Relaxed point defects in MgIrO4 (P21/c)

Each is one defect in a periodic cell, named by the atoms that it adds and removes. Nearby atoms may have rearranged, and its site needn't be the most stable one. Unless it was free, the lattice is the bulk crystal's, which may come from another functional.

One O vacancy (Ir16Mg16O63, net moment 0.9 μB), relaxed in r2SCAN:
95
Lattice="2.0981 9.2394 -5.0219 0 18.4787 0 15.3927 18.4787 -10.0596" pbc="T T T"
Mg 17.465 41.609 -15.052
Mg 16.428 25.398 -12.575
Ir 13.644 27.727 -12.56
Mg 16.449 34.618 -12.608
Mg 16.326 30.187 -12.488
Mg 16.426 39.25 -12.543
O 15.17 36.048 -12.025
O 15.176 22.246 -11.937
O 15.169 26.854 -11.931
O 15.145 31.556 -11.873
O 12.482 26.384 -11.753
O 12.509 21.751 -11.735
O 12.484 31.017 -11.737
O 12.482 35.629 -11.746
O 13.737 24.065 -10.88
O 13.754 28.704 -10.88
O 13.72 33.337 -10.88
O 13.773 37.905 -10.882
O 11.084 19.924 -10.672
O 11.055 24.55 -10.702
O 11.072 29.181 -10.688
O 11.055 33.809 -10.683
Mg 15.45 36.804 -10.251
Ir 12.622 20.776 -10.052
Mg 15.389 23.094 -10.066
Ir 12.589 25.414 -10.07
Ir 12.598 30.042 -10.052
Ir 12.583 34.673 -10.052
Mg 9.784 18.483 -10.043
Mg 9.815 27.739 -9.999
O 14.125 26.272 -9.452
O 14.177 21.603 -9.39
O 14.121 30.899 -9.402
O 14.133 35.542 -9.408
O 11.438 17.531 -9.226
O 11.463 22.127 -9.22
O 11.439 26.756 -9.243
O 11.442 31.378 -9.235
O 12.751 19.808 -8.355
O 12.679 24.447 -8.386
O 12.688 29.066 -8.369
O 12.686 33.694 -8.372
O 10.021 19.363 -8.18
O 9.989 23.972 -8.192
O 10.009 28.603 -8.156
O 10.01 33.189 -8.186
Mg 8.746 16.141 -7.563
Ir 11.536 27.72 -7.56
Ir 6.043 18.422 -7.476
Mg 8.745 20.8 -7.531
Ir 11.518 23.129 -7.546
Mg 8.73 25.42 -7.537
Mg 8.741 30.037 -7.524
Ir 11.545 32.339 -7.547
O 7.471 12.991 -6.904
O 7.482 22.249 -6.903
O 7.46 26.858 -6.893
O 7.578 17.627 -6.804
O 4.828 21.679 -6.77
O 4.788 12.489 -6.71
O 4.819 17.173 -6.736
O 4.77 26.383 -6.713
O 6.027 14.82 -5.856
O 6.116 19.417 -5.8
O 3.435 19.863 -5.789
O 6.014 24.049 -5.847
O 6.025 28.674 -5.834
O 3.354 15.33 -5.665
O 3.329 24.58 -5.657
O 3.311 10.679 -5.583
Ir 4.887 11.551 -5.018
Mg 7.696 13.857 -5.041
Ir 4.885 16.178 -5.018
Ir 4.925 20.757 -5.033
Mg 7.695 23.106 -5.035
Ir 4.874 25.412 -5.027
O 6.427 12.397 -4.393
O 6.416 17.034 -4.386
O 6.423 21.655 -4.393
O 6.408 26.272 -4.391
O 3.726 8.297 -4.161
O 3.76 12.919 -4.218
O 3.743 17.522 -4.201
O 3.743 22.109 -4.226
O 4.917 10.594 -3.31
O 4.984 15.213 -3.332
O 4.99 19.821 -3.331
O 4.975 24.441 -3.336
O 2.304 14.697 -3.152
O 2.307 19.345 -3.155
O 2.308 23.954 -3.136
Ir 3.846 13.855 -2.52
Ir 3.834 18.48 -2.508
Ir 3.839 23.081 -2.523
Mg 0.014 9.263 -0.011
